Relaxed structures: C2/c Bi2Se3O10(100) on I-42d CuInSe2(101)

2 cells of Bi2Se3O10(100) on 3 of CuInSe2(101), with [010] along [11-1]; the film is strained by −1.3% and −4.2% in the plane and +2.2% along its normal. The learned potential PET-MAD placed the film on the substrate, for up to three pairs of terminations. DFT then relaxed up to 6 Å on each side of the interface, with the rest of the substrate held and the rest of the film rigid, and the same atoms of each slab alone.

The interface (24 Bi, 30 Cu, 30 In, 120 O and 96 Se atoms), relaxed in r2SCAN+rVV10:
300
Lattice="-2.893 6.4874 0 -14.4651 -6.4874 0 0 0 64" pbc="T T F"
Se -12.857 -4.429 7.439
Se -9.964 2.059 7.439
Se -4.178 2.059 7.439
Cu -14.464 -5.808 8.213
Cu -11.571 0.68 8.213
Cu -5.785 0.68 8.213
Cu -14.17 -3.112 8.808
Cu -8.384 -3.112 8.808
Cu -5.491 3.376 8.808
Se -13.161 -0.758 8.987
Se -7.375 -0.758 8.987
Se -4.482 5.729 8.987
In -11.69 -5.101 9.631
In -8.797 1.387 9.631
In -3.011 1.387 9.631
Se -15.82 -3.203 10.446
Se -10.034 -3.203 10.446
Se -7.141 3.284 10.446
In -11.594 -1.179 11.035
In -5.808 -1.179 11.035
In -2.915 5.309 11.035
Se -13.01 -5.686 11.837
Se -10.117 0.802 11.837
Se -4.331 0.802 11.837
Cu -14.465 -3.834 12.329
Cu -8.679 -3.834 12.329
Cu -5.786 2.654 12.329
Se -13.193 -1.889 12.977
Se -7.407 -1.889 12.977
Se -4.514 4.598 12.977
Cu -14.465 0.055 13.624
Cu -8.679 0.055 13.624
Cu -2.893 0.055 13.624
Se -13.019 1.922 14.115
Se -7.233 1.922 14.115
Se -1.447 1.921 14.115
In -11.572 -2.544 14.919
In -5.786 -2.544 14.919
In -2.893 3.944 14.919
Se -15.737 -0.599 15.566
Se -9.951 -0.599 15.566
Se -4.165 -0.599 15.566
In -14.465 -5.142 16.213
In -11.572 1.345 16.213
In -5.786 1.345 16.213
Se -13.019 -3.12 17.017
Se -7.233 -3.12 17.017
Se -4.34 3.368 17.017
Cu -14.465 -1.253 17.508
Cu -8.679 -1.253 17.508
Cu -2.893 -1.253 17.508
Se -13.193 0.691 18.155
Se -7.407 0.691 18.155
Se -1.621 0.691 18.155
Cu -11.572 -3.852 18.803
Cu -8.679 2.635 18.803
Cu -2.893 2.635 18.803
Se -15.912 -1.986 19.294
Se -10.126 -1.986 19.294
Se -7.233 4.502 19.294
In -14.465 -6.451 20.098
In -11.572 0.037 20.098
In -5.786 0.037 20.098
Se -12.844 -4.506 20.745
Se -9.951 1.981 20.745
Se -4.165 1.981 20.745
In -14.465 -2.562 21.392
In -8.679 -2.562 21.392
In -5.786 3.926 21.392
Se -13.019 -0.54 22.196
Se -7.233 -0.54 22.196
Se -1.447 -0.54 22.196
Cu -11.572 -5.16 22.687
Cu -8.679 1.327 22.687
Cu -2.893 1.327 22.687
Se -10.3 -3.216 23.334
Se -7.407 3.271 23.334
Se -1.621 3.271 23.334
Cu -11.572 -1.272 23.982
Cu -5.786 -1.272 23.982
Cu -2.893 5.216 23.982
Se -15.912 0.595 24.473
Se -10.126 0.595 24.473
Se -4.34 0.595 24.473
In -14.465 -3.87 25.276
In -8.679 -3.87 25.276
In -5.786 2.617 25.276
Se -12.844 -1.926 25.924
Se -7.058 -1.926 25.924
Se -4.165 4.561 25.924
In -14.465 0.018 26.571
In -8.679 0.018 26.571
In -2.893 0.018 26.571
Se -10.098 -4.455 27.392
Se -1.469 2.05 27.353
Se -7.276 2.069 27.355
Cu -11.5 -2.538 27.838
Cu -5.871 -2.582 27.924
Cu -2.877 3.948 27.903
Se -4.505 -0.672 28.528
Se -16.063 -0.594 28.538
Se -10.251 -0.616 28.555
Cu -5.916 1.185 29.119
Cu -14.561 -5.181 29.198
Cu -11.584 1.286 29.233
Se -13.115 -3.262 29.484
Se -4.474 3.128 29.513
Se -7.313 -3.234 29.747
In -2.863 -1.248 30.492
In -14.336 -1.144 30.467
In -8.754 -1.196 30.695
In -2.404 2.763 30.93
Se -1.182 0.56 31.184
Se -7.024 0.687 31.16
Se -12.759 0.727 31.258
In -11.47 -3.789 31.378
In -8.387 2.804 31.523
Se -15.759 -2.035 32.438
Se -10.56 -1.714 32.49
Se -6.817 4.457 32.694
O -13.078 -4.684 32.757
O -7.227 -1.501 33.055
O -9.536 2.357 33.488
Se -13.23 -5.613 34.086
Se -7.157 -2.695 34.121
O -0.185 0.091 34.262
O -14.676 0.141 34.506
O -8.62 -2.913 34.923
O -13.283 -4.573 35.447
O -6.163 -2.291 35.452
O -12.058 0.395 35.605
O -4.942 3.967 35.572
Se -10.374 0.495 35.715
Se -6.474 1.186 35.67
Se -3.264 4.05 35.67
Se -13.636 -1.972 35.808
O -7.718 0.109 35.954
O -15.111 -2.802 36.09
Bi -13.887 1.329 36.488
O -5.15 0.57 36.569
Bi -0.843 1.545 36.63
Bi -6.86 4.575 36.597
O -12.459 -2.681 36.826
O -10.165 1.842 36.772
O -2.949 2.73 36.805
O -3.005 5.344 36.774
O -10.084 -0.741 36.923
O -6.93 2.388 36.899
Bi -8.107 -1.998 36.96
O -14.065 -0.769 37.034
O -12.912 -5.735 38.225
O -2.66 0.485 38.167
O -9.994 -2.942 38.251
O -5.679 -2.477 38.296
O -5.426 4.38 38.39
O -14.723 -3.927 38.507
O -12.582 1.02 38.475
Bi -4.493 1.756 38.471
Bi -11.772 -1.556 38.62
Bi -16.135 -1.464 38.565
O -7.421 -0.558 38.729
Bi -8.88 1.741 38.651
O -4.845 -0.321 39.32
O -10.722 2.856 39.302
Se -2.264 -0.73 39.387
O -3.494 6.069 39.358
Se -13.525 -4.682 39.504
Se -9.475 -4.1 39.456
O -12.23 -3.628 39.528
Se -6.178 -1.316 39.576
O -13.771 -1.485 39.929
O -10.232 0.245 39.943
O -6.538 1.758 39.929
O -3 3.489 39.943
O -10.774 -1.982 41.088
O -15.828 -0.579 41.092
O -3.542 1.262 41.088
O -8.596 2.664 41.092
Se -14.211 -0.715 41.329
Se -9.913 -0.602 41.333
Se -6.979 2.528 41.329
Se -2.681 2.642 41.333
O -15.528 -3.981 41.57
O -8.296 -0.737 41.57
O -13.349 0.664 41.572
O -6.116 3.908 41.572
O -13.893 -1.562 42.72
O -10.352 0.166 42.736
O -6.661 1.682 42.72
O -3.12 3.409 42.736
Se -11.745 -3.794 43.174
Se -7.691 -3.179 43.154
Se -4.513 -0.55 43.174
Se -0.458 0.065 43.154
O -11.925 2.28 43.204
O -4.692 5.524 43.204
O -13.388 -4.193 43.252
O -6.155 -0.949 43.252
Bi -15.206 -3.107 44.053
Bi -7.974 0.137 44.053
Bi -12.361 0.24 44.077
Bi -5.129 3.484 44.077
O -11.52 -2.411 44.162
O -16.66 -0.694 44.16
O -4.287 0.833 44.162
O -9.427 2.55 44.16
O -11.289 -4.965 44.419
O -8.284 -2.072 44.391
O -4.057 -1.722 44.419
O -1.051 1.172 44.391
O -14.131 -0.832 45.661
O -9.901 -0.475 45.692
O -6.899 2.412 45.661
O -2.669 2.768 45.692
O -13.894 -3.384 45.921
O -6.662 -0.141 45.921
O -11.654 1.384 45.924
O -4.421 4.628 45.924
Bi -10.215 -2.683 46.029
Bi -15.95 0.454 46.003
Bi -2.982 0.561 46.029
Bi -8.717 3.697 46.003
O -12.032 -1.597 46.833
O -4.799 1.647 46.833
Se -13.673 -2.001 46.908
O -16.388 -1.583 46.881
Se -10.494 0.631 46.932
Se -6.441 1.242 46.908
O -9.155 1.661 46.881
Se -3.262 3.875 46.932
O -11.524 -4.226 47.367
O -7.83 -2.713 47.353
O -4.291 -0.983 47.367
O -0.597 0.531 47.353
O -9.887 -1.807 48.516
O -14.959 0.034 48.512
O -2.654 1.437 48.516
O -7.726 3.278 48.512
Se -8.27 -1.943 48.753
Se -1.037 1.301 48.753
Se -14.098 1.414 48.757
Se -6.865 4.658 48.757
O -14.64 -3.807 48.996
O -7.408 -0.564 48.996
O -12.48 1.279 48.994
O -5.247 4.523 48.994
O -7.952 -2.79 50.144
O -0.719 0.454 50.144
O -11.643 -4.306 50.16
O -4.411 -1.062 50.16
Se -12.007 -1.296 50.629
O -10.38 0.986 50.578
Se -4.775 1.948 50.629
O -3.148 4.23 50.578
Se -15.946 -1.94 50.654
Se -8.714 1.304 50.654
O -13.268 -2.328 51.053
O -6.035 0.915 51.053
Bi -12.123 2.085 51.404
Bi -4.89 5.329 51.404
O -10.709 -1.825 51.646
O -15.823 -0.559 51.63
O -12.686 -0.041 51.59
O -3.476 1.419 51.646
O -8.591 2.684 51.63
O -5.454 3.203 51.59
Bi -13.65 -4.483 51.657
Bi -6.417 -1.239 51.657
O -15.578 -3.174 51.882
O -8.346 0.07 51.882
O -8.021 -2.39 53.142
O -0.789 0.853 53.142
O -14.363 1.288 53.153
O -7.13 4.531 53.153
O -10.872 1.519 53.27
O -3.639 4.763 53.27
Bi -14.342 -0.882 53.491
Bi -9.957 -0.933 53.457
Bi -2.724 2.31 53.457
Bi -7.109 2.362 53.491
O -13.173 -3.409 53.67
O -5.941 -0.165 53.67
O -10.451 -3.088 54.096
O -3.219 0.156 54.096
O -12.065 -0.814 54.17
O -4.833 2.43 54.17
Se -10.682 2.835 54.364
Se -3.449 6.079 54.364
Se -11.797 -4.048 54.467
Se -4.564 -0.805 54.467
O -16.27 -0.375 54.618
O -9.037 2.868 54.618
O -13.894 -0.236 55.765
O -6.662 3.008 55.765
Se -12.286 -0.656 55.893
Se -5.053 2.588 55.893
O -11.263 0.508 56.351
O -4.03 3.752 56.351
O -12.064 -2.12 56.539
O -4.832 1.124 56.539

The strained slab of C2/c Bi2Se3O10(100) alone (24 Bi, 120 O and 36 Se atoms), relaxed in r2SCAN+rVV10:
180
Lattice="-2.893 6.4874 0 -14.4651 -6.4874 0 0 0 38.4" pbc="T T F"
O -5.947 -1.209 7.464
O -13.337 -3.803 7.95
O -17.058 0.053 8.179
O -8.801 2.61 8.237
Se -6.422 -2.366 8.456
Se -13.139 -5.264 8.599
O -14.426 0.776 8.739
O -8.073 -2.309 8.828
Se -13.673 -1.836 10.032
O -12.043 0.686 9.965
O -5.014 4.246 10.012
O -5.889 -1.92 10.074
Se -10.372 0.798 10.082
Se -6.417 1.485 10.12
Se -3.339 4.258 10.153
O -13.354 -5.063 10.321
O -15.047 -2.803 10.309
O -7.657 0.377 10.348
O -12.368 -2.507 10.909
O -5.062 0.82 10.937
Bi -13.929 1.449 10.964
Bi -0.975 1.59 11.034
Bi -8.022 -1.766 11.062
O -10.164 2.149 11.135
O -3.054 5.583 11.217
Bi -3.967 -1.664 11.314
O -14.096 -0.704 11.333
O -10.052 -0.444 11.285
O -6.845 2.575 11.436
O -3.012 3.013 11.352
O -9.91 -2.768 12.594
O -2.614 0.568 12.672
O -14.696 -3.982 12.832
O -5.653 -2.469 12.817
Bi -11.735 -1.439 12.85
O -15.633 0.722 12.869
O -12.495 1.143 12.861
Bi -4.509 1.882 12.941
Bi -16.15 -1.408 13.027
O -7.413 -0.556 13.017
O -5.311 4.452 13.002
Bi -8.951 1.798 13.056
O -12.179 -3.512 13.648
O -4.839 -0.295 13.605
Se -9.481 -3.953 13.828
O -10.711 2.919 13.821
Se -13.448 -4.574 13.899
Se -2.201 -0.617 13.934
O -3.43 6.163 13.901
Se -6.21 -1.241 13.968
O -13.766 -1.47 14.342
O -6.534 1.774 14.342
O -10.228 0.26 14.356
O -2.995 3.504 14.356
O -10.77 -1.966 15.501
O -15.824 -0.564 15.505
O -3.537 1.277 15.501
O -8.591 2.679 15.505
Se -14.207 -0.7 15.742
Se -9.909 -0.587 15.746
Se -6.974 2.544 15.742
Se -2.676 2.657 15.746
O -15.524 -3.965 15.983
O -8.291 -0.722 15.983
O -13.344 0.679 15.985
O -6.112 3.923 15.985
O -13.889 -1.547 17.133
O -10.348 0.181 17.149
O -6.656 1.697 17.133
O -3.115 3.424 17.149
Se -11.741 -3.779 17.587
Se -7.686 -3.164 17.567
Se -4.508 -0.535 17.587
Se -0.454 0.08 17.567
O -11.92 2.295 17.617
O -4.688 5.539 17.617
O -13.383 -4.178 17.665
O -6.151 -0.934 17.665
Bi -15.202 -3.092 18.466
Bi -7.969 0.152 18.466
Bi -12.357 0.255 18.49
Bi -5.124 3.499 18.49
O -11.515 -2.396 18.574
O -16.655 -0.679 18.573
O -4.282 0.848 18.574
O -9.423 2.565 18.573
O -11.285 -4.95 18.832
O -8.279 -2.057 18.804
O -4.052 -1.707 18.832
O -1.047 1.187 18.804
O -14.127 -0.817 20.074
O -9.897 -0.46 20.105
O -6.894 2.427 20.074
O -2.664 2.784 20.105
O -13.89 -3.369 20.334
O -6.657 -0.126 20.334
O -11.649 1.399 20.337
O -4.417 4.643 20.337
Bi -10.21 -2.668 20.441
Bi -15.945 0.469 20.416
Bi -2.978 0.576 20.441
Bi -8.713 3.712 20.416
O -12.027 -1.581 21.246
O -4.795 1.662 21.246
Se -13.669 -1.986 21.321
O -16.383 -1.568 21.294
Se -10.49 0.647 21.345
Se -6.436 1.258 21.321
O -9.15 1.676 21.294
Se -3.257 3.89 21.345
O -11.519 -4.211 21.779
O -7.825 -2.698 21.766
O -4.287 -0.968 21.779
O -0.593 0.546 21.766
O -9.882 -1.792 22.929
O -14.954 0.049 22.925
O -2.65 1.452 22.929
O -7.722 3.293 22.925
Se -8.265 -1.928 23.166
Se -1.033 1.316 23.166
Se -14.093 1.429 23.169
Se -6.861 4.673 23.169
O -14.636 -3.792 23.409
O -7.403 -0.548 23.409
O -12.475 1.294 23.407
O -5.243 4.538 23.407
O -11.639 -4.291 24.573
O -7.947 -2.775 24.557
O -4.406 -1.047 24.573
O -0.715 0.469 24.557
Se -12.003 -1.281 25.042
O -10.376 1.001 24.991
Se -4.77 1.963 25.042
O -3.143 4.245 24.991
Se -15.942 -1.925 25.067
Se -8.709 1.319 25.067
O -13.263 -2.313 25.466
O -6.031 0.93 25.466
Bi -12.118 2.101 25.817
Bi -4.886 5.344 25.817
O -15.819 -0.544 26.043
O -12.682 -0.026 26.003
O -8.586 2.699 26.043
O -5.449 3.218 26.003
Bi -13.646 -4.468 26.07
O -10.704 -1.81 26.059
Bi -6.413 -1.224 26.07
O -3.472 1.434 26.059
O -15.574 -3.159 26.294
O -8.341 0.085 26.294
O -8.017 -2.375 27.555
O -0.784 0.868 27.555
O -14.358 1.303 27.566
O -7.126 4.546 27.566
O -10.867 1.534 27.683
O -3.635 4.778 27.683
Bi -14.337 -0.867 27.904
Bi -9.952 -0.918 27.869
Bi -2.72 2.325 27.869
Bi -7.105 2.377 27.904
O -13.168 -3.394 28.082
O -5.936 -0.15 28.082
O -10.447 -3.073 28.509
O -3.215 0.171 28.509
O -12.061 -0.799 28.583
O -4.828 2.445 28.583
Se -10.677 2.85 28.777
Se -3.444 6.094 28.777
Se -11.792 -4.033 28.88
Se -4.56 -0.79 28.88
O -16.265 -0.36 29.031
O -9.033 2.883 29.031
O -13.89 -0.22 30.178
O -6.657 3.023 30.178
Se -12.282 -0.641 30.306
Se -5.049 2.603 30.306
O -11.258 0.523 30.764
O -4.026 3.767 30.764
O -12.06 -2.105 30.952
O -4.827 1.139 30.952

The interface (24 Bi, 30 Cu, 30 In, 120 O and 96 Se atoms), relaxed in r2SCAN+rVV10:
300
Lattice="-2.893 6.4874 0 -14.4651 -6.4874 0 0 0 64" pbc="T T F"
Se -13.08 -0.687 7.297
Se -7.294 -0.687 7.297
Se -4.401 5.8 7.297
Se -15.65 -3.128 8.466
Se -9.864 -3.128 8.466
Se -6.971 3.359 8.466
In -14.028 1.174 8.673
In -8.242 1.174 8.673
In -2.456 1.174 8.673
In -11.549 -1.331 9.24
In -5.763 -1.331 9.24
In -2.87 5.156 9.24
Se -13.145 -5.708 10.201
Se -10.252 0.78 10.201
Se -4.466 0.78 10.201
Cu -14.609 -3.773 10.522
Cu -8.823 -3.773 10.522
Cu -5.93 2.715 10.522
Se -13.173 -1.92 11.235
Se -7.387 -1.92 11.235
Se -4.494 4.567 11.235
Cu -14.447 0.029 11.864
Cu -8.661 0.029 11.864
Cu -2.875 0.029 11.864
Se -13.031 1.921 12.392
Se -7.245 1.921 12.392
Se -1.458 1.921 12.392
In -11.572 -2.544 13.186
In -5.786 -2.544 13.186
In -2.893 3.944 13.186
Se -15.737 -0.599 13.834
Se -9.951 -0.599 13.834
Se -4.165 -0.599 13.834
In -14.465 -5.142 14.481
In -11.572 1.345 14.481
In -5.786 1.345 14.481
Se -13.019 -3.12 15.285
Se -7.233 -3.12 15.285
Se -4.34 3.368 15.285
Cu -14.465 -1.253 15.776
Cu -8.679 -1.253 15.776
Cu -2.893 -1.253 15.776
Se -13.193 0.691 16.423
Se -7.407 0.691 16.423
Se -1.621 0.691 16.423
Cu -11.572 -3.852 17.07
Cu -8.679 2.635 17.07
Cu -2.893 2.635 17.07
Se -15.912 -1.986 17.561
Se -10.126 -1.986 17.561
Se -7.233 4.502 17.561
In -14.465 -6.451 18.365
In -11.572 0.037 18.365
In -5.786 0.037 18.365
Se -12.844 -4.506 19.012
Se -9.951 1.981 19.012
Se -4.165 1.981 19.012
In -14.465 -2.562 19.66
In -8.679 -2.562 19.66
In -5.786 3.926 19.66
Se -13.019 -0.54 20.464
Se -7.233 -0.54 20.464
Se -1.447 -0.54 20.464
Cu -11.572 -5.16 20.955
Cu -8.679 1.327 20.955
Cu -2.893 1.327 20.955
Se -10.3 -3.216 21.602
Se -7.407 3.271 21.602
Se -1.621 3.271 21.602
Cu -11.572 -1.272 22.249
Cu -5.786 -1.272 22.249
Cu -2.893 5.216 22.249
Se -15.912 0.595 22.74
Se -10.126 0.595 22.74
Se -4.34 0.595 22.74
In -14.465 -3.87 23.544
In -8.679 -3.87 23.544
In -5.786 2.617 23.544
Se -12.844 -1.926 24.191
Se -7.058 -1.926 24.191
Se -4.165 4.561 24.191
In -14.465 0.018 24.839
In -8.679 0.018 24.839
In -2.893 0.018 24.839
Se -10.126 -4.447 25.642
Se -7.233 2.041 25.642
Se -1.447 2.041 25.642
Cu -11.572 -2.58 26.133
Cu -5.786 -2.58 26.133
Cu -2.893 3.907 26.133
Se -16.086 -0.636 26.781
Se -10.3 -0.636 26.781
Se -4.514 -0.636 26.781
Cu -11.523 1.339 27.379
Cu -5.765 1.338 27.434
Cu -14.544 -5.242 27.475
Se -13.083 -3.349 27.808
Se -10.091 3.169 27.948
Se -4.325 3.182 27.997
In -14.487 -1.358 28.721
In -8.621 -1.264 28.688
In -5.858 5.147 28.769
Se -12.852 0.629 29.25
Se -7.091 0.738 29.384
Se -1.446 0.713 29.396
In -11.57 -3.865 29.841
In -8.831 2.567 30.185
In -3.087 2.613 30.273
Se -10.191 -1.798 30.693
Cu -14.115 -5.911 30.849
Se -16.041 -1.752 30.778
Se -4.54 -1.758 30.85
Cu -11.264 0.488 30.937
Cu -5.787 0.469 31.331
Cu -14.407 -3.165 31.6
Cu -8.74 -3.265 31.715
Cu -5.924 3.272 31.721
Se -12.648 -4.568 32.011
Se -10.002 1.785 32.367
Se -4.324 1.899 32.478
O -7.396 -0.581 32.724
O -15.392 -3.123 33.595
O -9.217 -2.284 33.98
O -1.617 0.722 34.014
Se -7.893 -1.328 34.068
Se -15.178 -4.498 34.435
O -13.581 -4.891 34.707
O -6.606 -2.077 34.859
O -8.263 -0.2 35.297
O -4.006 -1.12 35.519
O -11.182 -4.421 35.639
Se -15.648 -0.83 35.779
Se -12.418 2.065 35.763
Se -5.243 5.272 35.793
Se -8.306 2.351 35.866
O -15.468 -4.059 36.073
O -2.571 4.733 36.106
O -9.803 1.626 36.271
O -14.292 -1.523 36.566
Bi -5.885 -0.813 36.689
Bi -10.184 -0.541 36.657
Bi -3.12 2.588 36.737
Bi -13.113 -3.993 36.807
O -9.224 -3.105 36.837
O -7.069 1.599 36.784
O -2.118 0.08 36.901
O -12.147 0.767 36.981
O -5.072 3.991 37.008
O -15.91 0.289 37.132
O -8.487 3.549 37.153
O -11.854 -1.687 38.261
O -4.649 1.542 38.325
O -7.572 -1.53 38.407
O -4.421 -1.039 38.545
Bi -13.79 -0.392 38.55
O -9.446 0.279 38.529
O -2.279 3.454 38.538
O -14.739 -4.805 38.611
O -11.58 -4.287 38.576
Bi -10.969 2.784 38.709
Bi -6.581 2.844 38.651
Bi -3.751 6.043 38.751
O -14.189 -2.518 39.221
O -6.944 0.682 39.434
Se -11.458 -2.874 39.515
Se -4.256 0.33 39.542
Se -15.461 -3.567 39.575
O -9.789 -2.572 39.554
Se -8.222 -0.387 39.563
O -2.583 0.651 39.58
O -15.793 -0.494 40.026
O -12.255 1.236 40.04
O -8.561 2.75 40.026
O -5.022 4.48 40.04
O -7.725 -2.832 41.19
O -12.797 -0.99 41.186
O -0.492 0.412 41.19
O -5.564 2.253 41.186
Se -16.234 0.276 41.427
Se -11.936 0.39 41.43
Se -9.001 3.52 41.427
Se -4.703 3.633 41.43
O -12.478 -4.832 41.669
O -5.246 -1.588 41.669
O -10.318 0.255 41.668
O -3.085 3.498 41.668
O -15.916 -0.571 42.818
O -12.375 1.157 42.833
O -8.683 2.673 42.818
O -5.142 4.401 42.833
O -15.41 -3.202 43.349
O -11.054 -3.216 43.302
Se -13.767 -2.803 43.271
Se -9.713 -2.188 43.251
O -8.177 0.042 43.349
O -3.821 0.028 43.302
Se -6.535 0.441 43.271
Se -2.481 1.056 43.251
Bi -9.996 1.128 44.151
Bi -14.383 1.231 44.175
Bi -2.763 4.372 44.151
Bi -7.151 4.475 44.175
O -8.556 -2.946 44.258
O -13.542 -1.42 44.259
O -1.324 0.297 44.258
O -6.309 1.824 44.259
O -13.312 -3.974 44.517
O -10.306 -1.081 44.489
O -6.079 -0.73 44.517
O -3.074 2.163 44.489
O -16.154 0.16 45.759
O -11.923 0.516 45.79
O -8.921 3.403 45.759
O -4.691 3.76 45.79
O -10.783 -4.112 46.022
O -15.917 -2.393 46.018
O -3.55 -0.869 46.022
O -8.684 0.851 46.018
Bi -15.079 -5.043 46.101
Bi -7.846 -1.799 46.101
Bi -12.237 -1.692 46.126
Bi -5.005 1.552 46.126
O -14.054 -0.605 46.93
O -6.822 2.638 46.93
Se -15.696 -1.01 47.005
Se -12.517 1.623 47.029
Se -8.463 2.234 47.005
O -11.177 2.652 46.979
Se -5.284 4.867 47.029
O -3.945 5.896 46.979
O -13.546 -3.235 47.464
O -9.852 -1.722 47.45
O -6.313 0.009 47.464
O -2.619 1.522 47.45
O -14.088 -5.462 48.61
O -6.855 -2.218 48.61
O -11.909 -0.816 48.614
O -4.677 2.428 48.614
Se -13.227 -4.082 48.854
Se -10.292 -0.952 48.851
Se -5.994 -0.838 48.854
Se -3.06 2.292 48.851
O -11.609 -4.217 49.092
O -4.377 -0.973 49.092
O -9.43 0.428 49.093
O -2.197 3.671 49.093
O -9.974 -1.799 50.242
O -2.742 1.445 50.242
O -13.666 -3.315 50.257
O -6.433 -0.071 50.257
Se -14.03 -0.305 50.727
O -12.402 1.977 50.676
Se -6.797 2.939 50.727
O -5.17 5.221 50.676
Se -10.736 2.295 50.751
Se -3.503 5.539 50.751
O -15.29 -1.337 51.15
O -8.057 1.907 51.15
Bi -11.252 -3.411 51.502
Bi -4.019 -0.167 51.502
O -7.72 -2.812 51.727
O -12.731 -0.834 51.744
O -0.487 0.432 51.727
O -14.709 0.95 51.687
O -5.498 2.41 51.744
O -7.476 4.194 51.687
Bi -15.672 -3.492 51.755
Bi -8.44 -0.248 51.755
O -10.368 1.061 51.979
O -3.135 4.305 51.979
O -10.044 -1.399 53.24
O -2.811 1.845 53.24
O -13.492 -4.208 53.251
O -6.26 -0.965 53.251
O -10.001 -3.977 53.367
O -2.769 -0.733 53.367
Bi -16.364 0.11 53.589
Bi -11.979 0.058 53.554
Bi -4.746 3.302 53.554
Bi -9.131 3.353 53.589
O -15.195 -2.417 53.767
O -7.963 0.826 53.767
O -12.474 -2.097 54.194
O -5.241 1.147 54.194
O -14.088 0.178 54.268
O -6.855 3.421 54.268
Se -9.811 -2.661 54.461
Se -2.578 0.583 54.461
Se -13.819 -3.057 54.565
Se -6.586 0.187 54.565
O -8.166 -2.628 54.716
O -0.934 0.616 54.716
O -13.023 -5.732 55.863
O -5.791 -2.488 55.863
Se -14.308 0.336 55.99
Se -7.076 3.579 55.99
O -13.285 1.499 56.448
O -6.053 4.743 56.448
O -14.087 -1.129 56.636
O -6.854 2.115 56.636
